Relaxed crystal structures

CaPbCl4 (C2/m), relaxed in vdW-DF-cx:
{"group": "C2/m", "cell": {"a": 13.808, "b": 4.158, "c": 7.307, "beta": 121.31}, "sites": [["Ca", "2a", 0, 0, 0], ["Pb", "2d", 0, 0.5, 0.5], ["Cl", "4i", 0.1252, 0, 0.8084], ["Cl", "4i", 0.3792, 0, 0.7277]]}

CaGeCl4 (C2/m), relaxed in vdW-DF-cx:
{"group": "C2/m", "cell": {"a": 13.716, "b": 3.965, "c": 6.884, "beta": 120.09}, "sites": [["Ca", "2a", 0, 0, 0], ["Ge", "2d", 0, 0.5, 0.5], ["Cl", "4i", 0.1215, 0, 0.7838], ["Cl", "4i", 0.3794, 0, 0.707]]}

CaGeCl4 (P2/c), relaxed in vdW-DF-cx:
{"group": "P2/c", "cell": {"a": 6.175, "b": 7.53, "c": 6.779, "beta": 90.98}, "sites": [["Ca", "2f", 0.5, 0.6525, 0.25], ["Ge", "2e", 0, 0.144, 0.25], ["Cl", "4g", 0.2391, 0.8965, 0.4277], ["Cl", "4g", 0.2564, 0.3904, 0.4173]]}

SrGeCl4 (P2/c), relaxed in vdW-DF-cx:
{"group": "P2/c", "cell": {"a": 6.651, "b": 6.869, "c": 7.057, "beta": 101.47}, "sites": [["Sr", "2e", 0, 0.7566, 0.25], ["Ge", "2f", 0.5, 0.322, 0.25], ["Cl", "4g", 0.2384, 0.4281, 0.4795], ["Cl", "4g", 0.2564, 0.0656, 0.0933]]}

BaGeCl4 (C2/c), relaxed in vdW-DF-cx:
{"group": "I2/c", "cell": {"a": 7.651, "b": 13.92, "c": 6.454, "beta": 101.95}, "sites": [["Ba", "4e", 0, 0.6285, 0.25], ["Ge", "4e", 0, 0.0685, 0.25], ["Cl", "8f", 0.2815, 0.0542, 0.0675], ["Cl", "8f", 0.126, 0.1924, 0.5015]]}

BeGeCl4 (P21/m), relaxed in vdW-DF-cx:
{"group": "P2_1/m", "cell": {"a": 6.232, "b": 8.445, "c": 5.583, "beta": 97.07}, "sites": [["Be", "2e", 0.6147, 0.25, 0.6731], ["Ge", "2e", 0.2188, 0.25, 0.1633], ["Cl", "2e", 0.2985, 0.25, 0.7387], ["Cl", "2e", 0.5973, 0.25, 0.3003], ["Cl", "4f", 0.7894, 0.0621, 0.8025]]}

CaGeCl4 (C2), relaxed in vdW-DF-cx:
{"group": "C2", "cell": {"a": 13.738, "b": 4.025, "c": 6.869, "beta": 120.45}, "sites": [["Ca", "2a", 0, 0, 0], ["Ge", "2b", 0, 0.5318, 0.5], ["Cl", "4c", 0.1222, 0.9583, 0.7855], ["Cl", "4c", 0.3798, 0.0028, 0.7085]]}

BaGeCl4 (P21), relaxed in vdW-DF-cx:
{"group": "P2_1", "cell": {"a": 4.757, "b": 9.022, "c": 7.57, "beta": 90.14}, "sites": [["Ba", "2a", 0.2456, 0.395, 0.523], ["Ge", "2a", 0.3905, 0.072, 0.9501], ["Cl", "2a", 0.2338, 0.4357, 0.9361], ["Cl", "2a", 0.2502, 0.0852, 0.3585], ["Cl", "2a", 0.2723, 0.8664, 0.7579], ["Cl", "2a", 0.2803, 0.6825, 0.2822]]}

SrGeCl4 (P21), relaxed in vdW-DF-cx:
{"group": "P2_1", "cell": {"a": 4.516, "b": 8.787, "c": 7.492, "beta": 90.16}, "sites": [["Sr", "2a", 0.2575, 0.395, 0.5185], ["Ge", "2a", 0.3682, 0.0724, 0.9516], ["Cl", "2a", 0.2361, 0.434, 0.9213], ["Cl", "2a", 0.2402, 0.0843, 0.3747], ["Cl", "2a", 0.2667, 0.8582, 0.7563], ["Cl", "2a", 0.2755, 0.6784, 0.2829]]}
